Relaxed structures from a DFT study of these cases:
- (cyclopentadienyl)tris(dimethylamido)hafnium adsorbed on a full inhibitor layer of pivalic acid (bound by tBuCOOH → C5H9O2* + ½ H2; 3.4 per nm²) on bare Cu(111)
- the reaction HfCp(NMe2)3 → C11H22HfN3* + H* (by C-H scission; HfCp(NMe2)3 = (cyclopentadienyl)tris(dimethylamido)hafnium) at a full inhibitor layer of pivalic acid (bound by tBuCOOH → C5H9O2* + ½ H2; 3.4 per nm²) on bare Cu(111)
- the reaction [C5H9O2]* + HfCp(NMe2)3 → NMe2* + [C5H9O2]Hf(C5H5)(NMe2)2* (HfCp(NMe2)3 = (cyclopentadienyl)tris(dimethylamido)hafnium) at a full inhibitor layer of pivalic acid (bound by tBuCOOH → C5H9O2* + ½ H2; 3.4 per nm²) on bare Cu(111)
- the reaction HfCp(NMe2)3 → Hf(C5H5)(NMe2)2* + NMe2* (HfCp(NMe2)3 = (cyclopentadienyl)tris(dimethylamido)hafnium) at a full inhibitor layer of pivalic acid (bound by tBuCOOH → C5H9O2* + ½ H2; 3.4 per nm²) on bare Cu(111)
- (cyclopentadienyl)tris(dimethylamido)hafnium adsorbed on a full inhibitor layer of pivalic acid (bound by tBuCOOH → C5H9O2* + ½ H2; 3.4 per nm²), less one molecule per cell, on bare Cu(111)
- the reaction HfCp(NMe2)3 → C11H22HfN3* + H* (by C-H scission; HfCp(NMe2)3 = (cyclopentadienyl)tris(dimethylamido)hafnium) at a full inhibitor layer of pivalic acid (bound by tBuCOOH → C5H9O2* + ½ H2; 3.4 per nm²), less one molecule per cell, on bare Cu(111)
- the reaction [C5H9O2]* + HfCp(NMe2)3 → NMe2* + [C5H9O2]Hf(C5H5)(NMe2)2* (HfCp(NMe2)3 = (cyclopentadienyl)tris(dimethylamido)hafnium) at a full inhibitor layer of pivalic acid (bound by tBuCOOH → C5H9O2* + ½ H2; 3.4 per nm²), less one molecule per cell, on bare Cu(111)

They can include metastable forms and reference structures, such as a clean host or a free molecule. Learned potentials proposed many of the starting structures, and made any amorphous part.

A slab (C31Cu108H59HfN3O8), relaxed in r2SCAN+rVV10 with the first 54 atoms held:
210
Lattice="13.0813 0 0 -6.5407 11.3288 0 0 0 27.5" pbc="T T F"
Cu 2.907 0 6
Cu 7.267 0 6
Cu 11.628 0 6
Cu 0.727 1.259 6
Cu 5.087 1.259 6
Cu 9.448 1.259 6
Cu -1.454 2.518 6
Cu 2.907 2.518 6
Cu 7.267 2.518 6
Cu 0.727 3.776 6
Cu 5.087 3.776 6
Cu 9.448 3.776 6
Cu -1.454 5.035 6
Cu 2.907 5.035 6
Cu 7.267 5.035 6
Cu -3.634 6.294 6
Cu 0.727 6.294 6
Cu 5.087 6.294 6
Cu -1.454 7.553 6
Cu 2.907 7.553 6
Cu 7.267 7.553 6
Cu -3.634 8.811 6
Cu 0.727 8.811 6
Cu 5.087 8.811 6
Cu -5.814 10.07 6
Cu -1.453 10.07 6
Cu 2.907 10.07 6
Cu 1.454 0 8.055
Cu 5.814 0 8.055
Cu 10.174 0 8.055
Cu -0.727 1.259 8.055
Cu 3.634 1.259 8.055
Cu 7.994 1.259 8.055
Cu 1.454 2.518 8.055
Cu 5.814 2.518 8.055
Cu 10.174 2.518 8.055
Cu -0.727 3.776 8.055
Cu 3.634 3.776 8.055
Cu 7.994 3.776 8.055
Cu -2.907 5.035 8.055
Cu 1.454 5.035 8.055
Cu 5.814 5.035 8.055
Cu -0.727 6.294 8.055
Cu 3.634 6.294 8.055
Cu 7.994 6.294 8.055
Cu -2.907 7.553 8.055
Cu 1.454 7.553 8.055
Cu 5.814 7.553 8.055
Cu -5.087 8.811 8.055
Cu -0.727 8.811 8.055
Cu 3.634 8.811 8.055
Cu -2.907 10.07 8.055
Cu 1.454 10.07 8.055
Cu 5.814 10.07 8.055
Cu 0.007 0.013 10.108
Cu 2.156 1.247 10.097
Cu 6.549 1.255 10.087
Cu 10.903 1.259 10.072
Cu 0.013 2.51 10.142
Cu 4.355 2.506 10.073
Cu 8.719 2.514 10.129
Cu 6.55 3.748 10.122
Cu 2.151 3.773 10.097
Cu 10.888 3.785 10.131
Cu 4.354 5.025 10.067
Cu 8.699 4.998 10.145
Cu 6.54 6.245 10.097
Cu 2.172 6.31 10.117
Cu -0.04 7.54 10.113
Cu 4.321 7.545 10.117
Cu 8.715 7.54 10.084
Cu -2.203 8.78 10.126
Cu 2.187 8.775 10.126
Cu 6.525 8.792 10.067
Cu -4.367 10.039 10.097
Cu -0.008 10.048 10.063
Cu 4.357 10.061 10.072
Cu -2.19 11.308 10.065
Cu 2.177 11.313 10.072
Cu -0.022 4.998 10.165
Cu -2.169 6.279 10.158
Cu 5.064 1.228 12.078
Cu 9.47 1.198 12.092
Cu 2.931 2.495 12.078
Cu 11.624 2.465 12.088
Cu 5.033 3.768 12.07
Cu 2.906 5.047 12.069
Cu 0.731 6.312 12.087
Cu 5.049 6.308 12.07
Cu 9.384 6.284 12.082
Cu 7.206 7.521 12.078
Cu 0.733 8.821 12.082
Cu 5.074 8.813 12.099
Cu 7.221 10.035 12.081
Cu -1.436 10.095 12.076
Cu 2.916 10.065 12.107
Cu -3.622 11.303 12.077
Cu 0.736 11.274 12.084
Cu 5.072 11.304 12.101
Cu 0.743 1.199 12.238
Cu 7.267 2.424 12.163
Cu 9.449 3.726 12.2
Cu 0.761 3.761 12.238
Cu -3.71 8.782 12.155
Cu -1.455 5.031 12.259
Cu 7.205 5.004 12.252
Cu -1.469 7.585 12.263
Cu 2.92 7.609 12.47
O 6.996 2.341 14.127
O 6.379 4.494 14.105
O -3.703 8.835 14.113
O 0.98 1.306 14.222
O 0.989 3.548 14.212
O 9.49 3.829 14.16
O -1.789 5.159 14.229
O -1.55 8.225 14.208
H 2.692 5.306 14.285
H 0.782 6.618 14.251
H 6.122 7.81 14.511
H 2.758 10.413 14.484
H 4.317 5.98 14.591
N 2.746 7.409 14.6
H 5.528 10.425 14.638
H 4.241 2.01 14.719
C 6.458 3.348 14.653
C 10.273 4.628 14.75
H 0.834 8.344 14.662
C -2.581 8.764 14.698
C 0.945 2.43 14.797
H -1.759 11.216 14.832
H 3.845 3.712 14.926
C 3.261 6.059 14.863
C 1.298 7.379 14.873
H 1.241 11.137 14.991
H -3.521 11.21 15.066
H 9.042 6.912 15.315
C 2.278 10.963 15.317
H 9.317 0.616 15.375
C 4.254 2.839 15.429
H 7.877 5.596 15.41
C 5.923 8.372 15.417
C 5.614 9.754 15.485
C -2.563 10.994 15.543
H 11.897 1.376 15.809
H -1.342 3.132 15.834
C 5.674 3.118 15.95
H 3.138 5.769 15.92
C 8.717 6.067 15.919
H 1.067 7.094 15.91
C -2.483 9.539 16.011
H 6.29 1.039 16.108
H -0.31 9.605 16.113
C 9.849 5.056 16.161
C -0.873 2.284 16.328
C 0.655 2.436 16.304
H 3.605 2.584 16.265
H 8.522 3.371 16.343
H 5.285 5.209 16.314
H -1.615 6.478 16.306
Hf 3.555 8.594 16.294
H 4.098 0.318 16.405
H 0.641 4.603 16.404
H -4.608 9.291 16.41
H 1.094 0.32 16.523
N 2.376 10.202 16.545
C 6.202 1.923 16.733
C 5.942 7.869 16.734
C -1.163 9.323 16.734
C 5.445 10.099 16.848
C 9.267 3.885 16.947
C 5.631 4.337 16.858
C -2.092 5.717 16.922
H 8.377 6.453 16.881
C -3.659 9.254 16.946
C 1.274 1.257 17.046
C 1.048 3.758 16.958
H 2.132 3.875 17
H 6.165 6.854 17.013
H -1.038 8.284 17.033
H 2.349 1.376 17.174
H 7.181 2.137 17.159
H 10.025 3.161 17.235
H -1.333 4.99 17.209
H 5.186 11.072 17.232
H 6.611 4.554 17.284
H -1.217 2.239 17.365
H -3.561 8.276 17.417
H 5.522 1.7 17.561
C 5.644 8.932 17.619
H -1.144 9.94 17.638
H 4.937 4.146 17.681
H 1.044 8.354 17.746
H -3.676 10.009 17.737
C 2.05 10.945 17.738
H 9.135 0.573 17.772
H -2.476 6.179 17.836
H 0.98 11.177 17.797
H 8.795 4.257 17.86
N 2.981 7.532 17.943
H 0.831 1.187 18.044
H 0.668 3.786 17.983
H 1.069 6.657 18.258
C 1.583 7.626 18.35
H 4.724 6.546 18.606
H 2.318 10.368 18.625
H 5.566 8.863 18.694
H 3.223 5.654 18.865
C 3.674 6.658 18.865
H 1.506 7.938 19.402
H 3.61 7.035 19.897

A slab (C31Cu108H59HfN3O8), relaxed in r2SCAN+rVV10 with the first 54 atoms held:
210
Lattice="13.0813 0 0 -6.5407 11.3288 0 0 0 27.5" pbc="T T F"
Cu 2.907 0 6
Cu 7.267 0 6
Cu 11.628 0 6
Cu 0.727 1.259 6
Cu 5.087 1.259 6
Cu 9.448 1.259 6
Cu -1.454 2.518 6
Cu 2.907 2.518 6
Cu 7.267 2.518 6
Cu 0.727 3.776 6
Cu 5.087 3.776 6
Cu 9.448 3.776 6
Cu -1.454 5.035 6
Cu 2.907 5.035 6
Cu 7.267 5.035 6
Cu -3.634 6.294 6
Cu 0.727 6.294 6
Cu 5.087 6.294 6
Cu -1.454 7.553 6
Cu 2.907 7.553 6
Cu 7.267 7.553 6
Cu -3.634 8.811 6
Cu 0.727 8.811 6
Cu 5.087 8.811 6
Cu -5.814 10.07 6
Cu -1.453 10.07 6
Cu 2.907 10.07 6
Cu 1.454 0 8.055
Cu 5.814 0 8.055
Cu 10.174 0 8.055
Cu -0.727 1.259 8.055
Cu 3.634 1.259 8.055
Cu 7.994 1.259 8.055
Cu 1.454 2.518 8.055
Cu 5.814 2.518 8.055
Cu 10.174 2.518 8.055
Cu -0.727 3.776 8.055
Cu 3.634 3.776 8.055
Cu 7.994 3.776 8.055
Cu -2.907 5.035 8.055
Cu 1.454 5.035 8.055
Cu 5.814 5.035 8.055
Cu -0.727 6.294 8.055
Cu 3.634 6.294 8.055
Cu 7.994 6.294 8.055
Cu -2.907 7.553 8.055
Cu 1.454 7.553 8.055
Cu 5.814 7.553 8.055
Cu -5.087 8.811 8.055
Cu -0.727 8.811 8.055
Cu 3.634 8.811 8.055
Cu -2.907 10.07 8.055
Cu 1.454 10.07 8.055
Cu 5.814 10.07 8.055
Cu 2.183 1.247 10.111
Cu 6.529 1.245 10.065
Cu 10.916 1.236 10.146
Cu -0.018 2.497 10.075
Cu 4.34 2.502 10.079
Cu 8.729 2.501 10.077
Cu 2.178 3.772 10.089
Cu 6.541 3.76 10.065
Cu 10.899 3.753 10.101
Cu -0.018 5.034 10.068
Cu 8.719 5.026 10.073
Cu 2.184 6.248 10.139
Cu -2.188 6.294 10.072
Cu 6.505 6.274 10.109
Cu 4.358 7.532 10.108
Cu 8.708 7.543 10.071
Cu 0.003 7.561 10.109
Cu -2.18 8.82 10.113
Cu 2.16 8.792 10.11
Cu 6.538 8.806 10.106
Cu -0.015 10.049 10.12
Cu -4.381 10.072 10.124
Cu 4.363 10.082 10.136
Cu -2.21 11.298 10.141
Cu 2.181 11.307 10.075
Cu 4.334 5.036 10.158
Cu 6.512 11.288 10.151
Cu 0.657 3.79 12.028
Cu 7.285 0.026 12.057
Cu 9.408 1.245 12.106
Cu 0.684 1.251 12.06
Cu 5.111 1.257 12.07
Cu 2.879 2.513 12.12
Cu 7.283 2.501 12.119
Cu 5.164 3.747 12.056
Cu 9.417 3.77 12.108
Cu 7.286 5.001 12.099
Cu -1.486 5.067 12.102
Cu 0.701 6.266 12.112
Cu 9.439 6.268 12.108
Cu -1.48 7.519 12.123
Cu 2.902 7.505 12.111
Cu 7.267 7.506 12.08
Cu -3.639 8.749 12.087
Cu 5.048 8.793 12.107
Cu 2.901 10.054 12.114
Cu 2.869 0.007 12.203
Cu 11.597 2.536 12.16
Cu 0.722 8.76 12.203
Cu -1.484 10.039 12.208
Cu 7.23 10.011 12.195
Cu 2.889 4.999 12.34
Cu 5.097 6.276 12.271
Cu 11.586 0.008 12.402
N 2.872 3.58 13.789
O -1.417 2.717 14.102
H 4.968 3.474 14.14
H 0.772 3.766 14.126
O 0.772 9.199 14.134
O -5.538 9.8 14.133
O -1.064 10.48 14.115
O 2.589 0.055 14.177
H 7.713 5.79 14.335
O 5.058 6.306 14.413
O 11.605 0.508 14.467
C 4.014 3.201 14.616
C 1.688 3.408 14.618
C 0.025 10.091 14.627
C -4.704 10.534 14.732
H 4.034 2.12 14.806
H 8.798 0.292 14.88
C 11.566 1.702 14.857
H 1.534 2.353 14.889
H 7.547 7.369 15.086
H 6.519 1.433 15.205
H 6.894 3.803 15.186
H 1.747 6.386 15.158
C 7.691 6.309 15.3
H 1.783 3.99 15.548
H 0.154 5.672 15.462
H 0.369 7.421 15.524
H 3.972 3.72 15.582
C 5.225 6.027 15.594
H 2.548 10.042 15.598
H 9.992 3.7 15.75
C 2.026 10.987 15.743
H 8.67 6.166 15.764
C 0.845 6.468 15.774
H 9.138 2.172 15.936
H -3.558 8.405 15.875
C 0.525 10.78 15.898
H -2.465 9.787 15.953
C 6.37 0.795 16.081
H 5.296 0.669 16.224
H -0.75 3.982 16.193
C 6.772 4.194 16.199
C 6.599 5.72 16.188
C -4.546 10.315 16.237
C 11.302 2.072 16.334
C 9.939 2.786 16.344
O 4.208 5.94 16.416
H 7.107 8.704 16.421
C -3.362 9.348 16.387
H 3.182 0.783 16.497
H 6.393 10.295 16.533
H 8.944 0.141 16.642
H 5.928 3.689 16.667
H 0.258 2.676 16.838
C -0.75 3.092 16.82
H 7.673 3.95 16.762
C 7.263 9.705 16.811
H 4.41 11.299 16.798
C 2.31 0.301 16.94
H 1.464 0.987 16.858
H 6.785 1.303 16.956
H 0.819 8.949 17.035
H 3.273 8.431 17.068
C 0.278 9.892 17.119
N 1.165 6.397 17.193
C 11.328 0.869 17.275
H -0.782 9.687 17.262
H 9.682 3.048 17.375
H -3.19 9.137 17.447
H 12.346 0.667 17.609
H 2.549 2.832 17.606
C 6.694 6.233 17.631
H 6.373 7.269 17.729
H -0.602 7.432 17.705
H -1.012 3.385 17.84
H -0.701 5.683 17.915
H 7.331 9.65 17.902
H 2.502 0.125 18.001
Hf 2.98 5.924 17.99
H 7.731 6.163 17.967
C -0.028 6.548 18.006
H 4.658 9.062 17.965
H 0.643 10.409 18.012
C 3.621 8.711 18.07
H 10.729 1.075 18.167
H 6.082 5.63 18.304
C 2.765 3.476 18.444
H 3.007 9.562 18.395
H 4.99 3.462 18.513
C 4.055 3.81 18.922
N 3.53 7.594 18.999
H 0.742 4.075 19.148
H 0.228 6.669 19.063
C 1.813 4.127 19.264
C 3.903 4.691 20.013
C 2.514 4.888 20.226
C 3.961 7.995 20.314
H 5.024 8.283 20.321
H 4.705 5.14 20.578
H 3.393 8.869 20.667
H 2.071 5.515 20.986
H 3.826 7.194 21.039

A slab (C31Cu108H59HfN3O8), relaxed in r2SCAN+rVV10 with the first 54 atoms held:
210
Lattice="13.0813 0 0 -6.5407 11.3288 0 0 0 27.5" pbc="T T F"
Cu 2.907 0 6
Cu 7.267 0 6
Cu 11.628 0 6
Cu 0.727 1.259 6
Cu 5.087 1.259 6
Cu 9.448 1.259 6
Cu -1.454 2.518 6
Cu 2.907 2.518 6
Cu 7.267 2.518 6
Cu 0.727 3.776 6
Cu 5.087 3.776 6
Cu 9.448 3.776 6
Cu -1.454 5.035 6
Cu 2.907 5.035 6
Cu 7.267 5.035 6
Cu -3.634 6.294 6
Cu 0.727 6.294 6
Cu 5.087 6.294 6
Cu -1.454 7.553 6
Cu 2.907 7.553 6
Cu 7.267 7.553 6
Cu -3.634 8.811 6
Cu 0.727 8.811 6
Cu 5.087 8.811 6
Cu -5.814 10.07 6
Cu -1.453 10.07 6
Cu 2.907 10.07 6
Cu 1.454 0 8.055
Cu 5.814 0 8.055
Cu 10.174 0 8.055
Cu -0.727 1.259 8.055
Cu 3.634 1.259 8.055
Cu 7.994 1.259 8.055
Cu 1.454 2.518 8.055
Cu 5.814 2.518 8.055
Cu 10.174 2.518 8.055
Cu -0.727 3.776 8.055
Cu 3.634 3.776 8.055
Cu 7.994 3.776 8.055
Cu -2.907 5.035 8.055
Cu 1.454 5.035 8.055
Cu 5.814 5.035 8.055
Cu -0.727 6.294 8.055
Cu 3.634 6.294 8.055
Cu 7.994 6.294 8.055
Cu -2.907 7.553 8.055
Cu 1.454 7.553 8.055
Cu 5.814 7.553 8.055
Cu -5.087 8.811 8.055
Cu -0.727 8.811 8.055
Cu 3.634 8.811 8.055
Cu -2.907 10.07 8.055
Cu 1.454 10.07 8.055
Cu 5.814 10.07 8.055
Cu 6.51 1.242 10.101
Cu 10.914 1.24 10.138
Cu 2.196 1.256 10.138
Cu -0.019 2.51 10.076
Cu 4.35 2.49 10.125
Cu 8.721 2.497 10.078
Cu 10.897 3.748 10.109
Cu 2.186 3.762 10.104
Cu 6.535 3.759 10.075
Cu -0.01 5.036 10.075
Cu 4.33 5.024 10.108
Cu 8.713 5.016 10.074
Cu -2.197 6.289 10.077
Cu 2.186 6.258 10.135
Cu 6.529 6.274 10.081
Cu -0.003 7.546 10.081
Cu 4.348 7.547 10.084
Cu 8.713 7.543 10.091
Cu -2.193 8.815 10.134
Cu 2.177 8.794 10.084
Cu 6.54 8.807 10.108
Cu -4.364 10.053 10.112
Cu -0.032 10.055 10.108
Cu 4.366 10.083 10.138
Cu 2.177 11.309 10.074
Cu 6.52 11.31 10.121
Cu -2.198 11.305 10.166
Cu 0.663 3.807 12.042
Cu 9.402 1.237 12.094
Cu 0.686 1.289 12.056
Cu 7.281 2.507 12.107
Cu 5.153 3.793 12.066
Cu 9.413 3.754 12.119
Cu -1.48 5.049 12.107
Cu 7.273 5.025 12.123
Cu 9.437 6.221 12.102
Cu 0.706 6.296 12.13
Cu 5.078 6.295 12.116
Cu -1.435 7.495 12.105
Cu 2.904 7.538 12.14
Cu 7.227 7.502 12.106
Cu -3.63 8.698 12.134
Cu 0.739 8.774 12.112
Cu 5.068 8.776 12.134
Cu 2.882 10.03 12.121
Cu 7.214 10.043 12.138
Cu 0.757 11.302 12.073
Cu 5.08 1.25 12.177
Cu 2.892 2.53 12.222
Cu 11.599 2.531 12.181
Cu -1.442 10.012 12.232
Cu -3.685 11.303 12.179
Cu 2.874 5.05 12.282
Cu 5.04 11.304 12.312
N 2.931 3.759 13.798
O -4.745 10.688 13.892
O 5.207 1.109 14.129
O -1.321 2.503 14.13
H 5.05 3.899 14.111
O -3.875 8.638 14.094
H 0.821 3.601 14.153
O -1.299 10.199 14.216
O 11.484 0.289 14.321
C -4.426 9.65 14.58
C 5.473 0.014 14.701
C 1.782 3.573 14.686
C 4.1 3.888 14.674
H 8.071 0.259 14.779
C 11.538 1.453 14.803
H 1.425 6.423 14.765
H 3.729 7.222 14.89
H 1.843 2.602 15.197
H 1.115 9.932 15.226
H 4.055 4.813 15.259
H 4.162 3.037 15.36
H 1.755 4.362 15.449
H 0.729 7.913 15.381
H 3.075 8.805 15.359
H 6.129 9.728 15.505
H 6.778 8.078 15.589
C 1.135 10.96 15.588
C 1.183 6.962 15.702
H 9.104 1.854 15.792
H 6.693 2.203 15.798
H 9.965 3.395 15.798
C 3.399 7.83 15.753
C 6.267 0.084 16.003
C 6.81 9.07 16.05
C -4.831 9.617 16.041
H 1.069 0.351 16.066
H 0.419 6.39 16.231
C 11.231 1.696 16.286
C 9.879 2.428 16.297
H -0.741 3.558 16.323
H 4.286 8.018 16.372
H 1.815 11.026 16.436
H 2.75 0.133 16.544
C 6.322 1.504 16.548
H 6.775 4.364 16.532
H 7.416 6.004 16.533
N 2.356 7.164 16.512
H -4.082 7.635 16.516
H -2.867 8.897 16.617
C -4.793 11.031 16.618
H 3.951 11.001 16.615
H -0.805 9.436 16.726
C -3.912 8.67 16.811
H 5.332 1.845 16.865
H 0.184 2.171 16.93
C -0.805 2.632 16.897
C 11.151 0.402 17.084
H 8.423 4.669 17.106
C 7.406 5.061 17.082
H 6.458 8.982 17.083
C -0.831 10.472 17.065
H 5.591 11.27 17.187
H 9.563 2.588 17.332
H -1.86 10.732 17.318
H 6.987 1.534 17.413
H 1.007 4.497 17.509
O 4.713 5.575 17.504
H -5.087 11.018 17.67
H -1.091 2.878 17.923
H -4.098 8.768 17.882
H 1.512 9.205 17.915
H -0.237 10.557 17.976
H 10.778 0.616 18.089
C 1.302 4.95 18.44
Hf 3.059 6.744 18.386
C 6.896 5.261 18.509
C 5.504 5.843 18.469
H -0.047 6.724 18.589
H 2.36 10.584 18.637
H 6.052 3.259 18.713
C 2.047 9.542 18.802
H 7.875 7.166 18.859
C 0.75 6.127 19.009
H 2.973 3.646 19.109
N 3.18 8.683 19.067
C 6.758 3.909 19.23
H 7.73 3.41 19.252
C 2.335 4.499 19.287
H 8.829 5.753 19.324
C 7.822 6.175 19.309
O 5.064 6.569 19.409
H 1.332 9.56 19.646
H 4.276 10.207 20.019
C 1.437 6.392 20.22
C 3.916 9.185 20.209
H 6.421 4.051 20.259
H 7.472 6.287 20.335
C 2.422 5.392 20.385
H 4.777 8.558 20.43
H 1.263 7.229 20.88
H 3.283 9.238 21.112
H 3.145 5.344 21.186

A slab (C20Cu108H36O8), relaxed in r2SCAN+rVV10 with the first 54 atoms held:
172
Lattice="13.0813 0 0 -6.5407 11.3288 0 0 0 25" pbc="T T F"
Cu 2.907 0 6
Cu 7.267 0 6
Cu 11.628 0 6
Cu 0.727 1.259 6
Cu 5.087 1.259 6
Cu 9.448 1.259 6
Cu -1.454 2.518 6
Cu 2.907 2.518 6
Cu 7.267 2.518 6
Cu 0.727 3.776 6
Cu 5.087 3.776 6
Cu 9.448 3.776 6
Cu -1.454 5.035 6
Cu 2.907 5.035 6
Cu 7.267 5.035 6
Cu -3.634 6.294 6
Cu 0.727 6.294 6
Cu 5.087 6.294 6
Cu -1.454 7.553 6
Cu 2.907 7.553 6
Cu 7.267 7.553 6
Cu -3.634 8.811 6
Cu 0.727 8.811 6
Cu 5.087 8.811 6
Cu -5.814 10.07 6
Cu -1.453 10.07 6
Cu 2.907 10.07 6
Cu 1.454 0 8.056
Cu 5.814 0 8.056
Cu 10.174 0 8.056
Cu -0.727 1.259 8.056
Cu 3.634 1.259 8.056
Cu 7.994 1.259 8.056
Cu 1.454 2.518 8.056
Cu 5.814 2.518 8.056
Cu 10.174 2.518 8.056
Cu -0.727 3.776 8.056
Cu 3.634 3.776 8.056
Cu 7.994 3.776 8.056
Cu -2.907 5.035 8.056
Cu 1.454 5.035 8.056
Cu 5.814 5.035 8.056
Cu -0.727 6.294 8.056
Cu 3.634 6.294 8.056
Cu 7.994 6.294 8.056
Cu -2.907 7.553 8.056
Cu 1.454 7.553 8.056
Cu 5.814 7.553 8.056
Cu -5.087 8.811 8.056
Cu -0.727 8.811 8.056
Cu 3.634 8.811 8.056
Cu -2.907 10.07 8.056
Cu 1.454 10.07 8.056
Cu 5.814 10.07 8.056
Cu 2.173 1.217 10.102
Cu 6.506 1.243 10.109
Cu 10.913 1.249 10.134
Cu -0.013 2.514 10.086
Cu 4.358 2.476 10.111
Cu 8.716 2.502 10.078
Cu 2.189 3.773 10.095
Cu 6.536 3.759 10.082
Cu 10.9 3.751 10.106
Cu -0.005 5.022 10.083
Cu 4.354 5.021 10.094
Cu 8.71 5.02 10.073
Cu -2.192 6.282 10.078
Cu 2.192 6.289 10.126
Cu 6.507 6.274 10.107
Cu -0.001 7.543 10.077
Cu 4.344 7.533 10.12
Cu 8.718 7.539 10.086
Cu -2.189 8.809 10.125
Cu 2.189 8.788 10.102
Cu 6.545 8.81 10.099
Cu -4.359 10.043 10.122
Cu -0.031 10.061 10.094
Cu 4.364 10.085 10.125
Cu 2.172 11.318 10.069
Cu 6.516 11.315 10.132
Cu -2.199 11.31 10.18
Cu 0.711 1.299 12.08
Cu 9.405 1.257 12.094
Cu 2.888 2.49 12.099
Cu 7.277 2.509 12.119
Cu 5.114 3.722 12.076
Cu 0.749 3.8 12.109
Cu 9.425 3.755 12.115
Cu -1.456 5.04 12.113
Cu 7.273 4.999 12.12
Cu 9.443 6.213 12.1
Cu 0.711 6.277 12.106
Cu -1.431 7.484 12.1
Cu 7.234 7.5 12.09
Cu -3.623 8.69 12.139
Cu 0.706 8.794 12.086
Cu 5.086 8.804 12.099
Cu 2.88 10.086 12.1
Cu 7.219 10.05 12.141
Cu 0.748 11.314 12.076
Cu -1.445 2.555 12.168
Cu 2.91 4.978 12.15
Cu 5.094 6.265 12.186
Cu 2.877 7.607 12.209
Cu -1.458 10.018 12.196
Cu -3.694 11.293 12.213
Cu 11.59 0.002 12.287
Cu 5.071 1.247 12.257
O 4.137 5.594 13.882
O -4.81 10.596 13.925
O -1.231 2.55 14.114
O -3.901 8.562 14.1
O 5.367 1.022 14.21
O 2.89 7.418 14.213
O -1.343 10.117 14.151
O 11.407 0.36 14.261
C 3.433 6.37 14.631
C -4.549 9.519 14.58
C -1.047 11.204 14.726
C 11.511 1.515 14.762
H 1.573 11.325 15.089
H 6.406 8.024 15.157
H 5.905 9.732 15.167
H 1.058 9.643 15.271
H 2.574 3.924 15.377
H 1.25 5.098 15.476
H 9.028 1.949 15.583
H 9.91 3.481 15.644
C 6.452 8.964 15.717
C 1.066 10.622 15.756
C 2.172 4.76 15.955
C -5.162 9.372 15.964
H 0.907 0.149 16.143
C 9.776 2.518 16.139
H 4.903 4.553 16.058
C 3.199 5.904 16.059
C -0.364 11.086 16.088
C 11.113 1.757 16.22
H 6.688 1.866 16.214
H 8.547 7.313 16.229
H -0.813 3.59 16.382
H -1.123 9.08 16.396
H 3.744 11.094 16.435
H 1.684 7.396 16.507
C 4.508 5.377 16.652
H 5.265 6.163 16.694
H 5.957 8.81 16.681
H 1.644 10.548 16.679
C -5.099 10.709 16.7
C 6.201 1.099 16.814
C -4.464 8.267 16.753
H -4.067 11.043 16.824
C -0.928 2.644 16.909
C 2.635 7.043 16.905
H 3.323 7.891 16.928
H -3.408 8.489 16.904
C -1.034 10.016 16.947
C 10.931 0.449 16.98
H 5.188 1.442 17.033
H 0.047 2.154 16.953
H 1.923 4.403 16.957
H 9.391 2.689 17.147
H 5.345 11.28 17.139
H -2.03 10.329 17.265
H 4.331 5.022 17.669
H 8.14 8.165 17.731
H -5.546 10.611 17.692
H 6.74 0.997 17.759
H -0.435 9.841 17.845
H -1.249 2.849 17.933
H 2.478 6.696 17.929
H 10.486 0.653 17.958
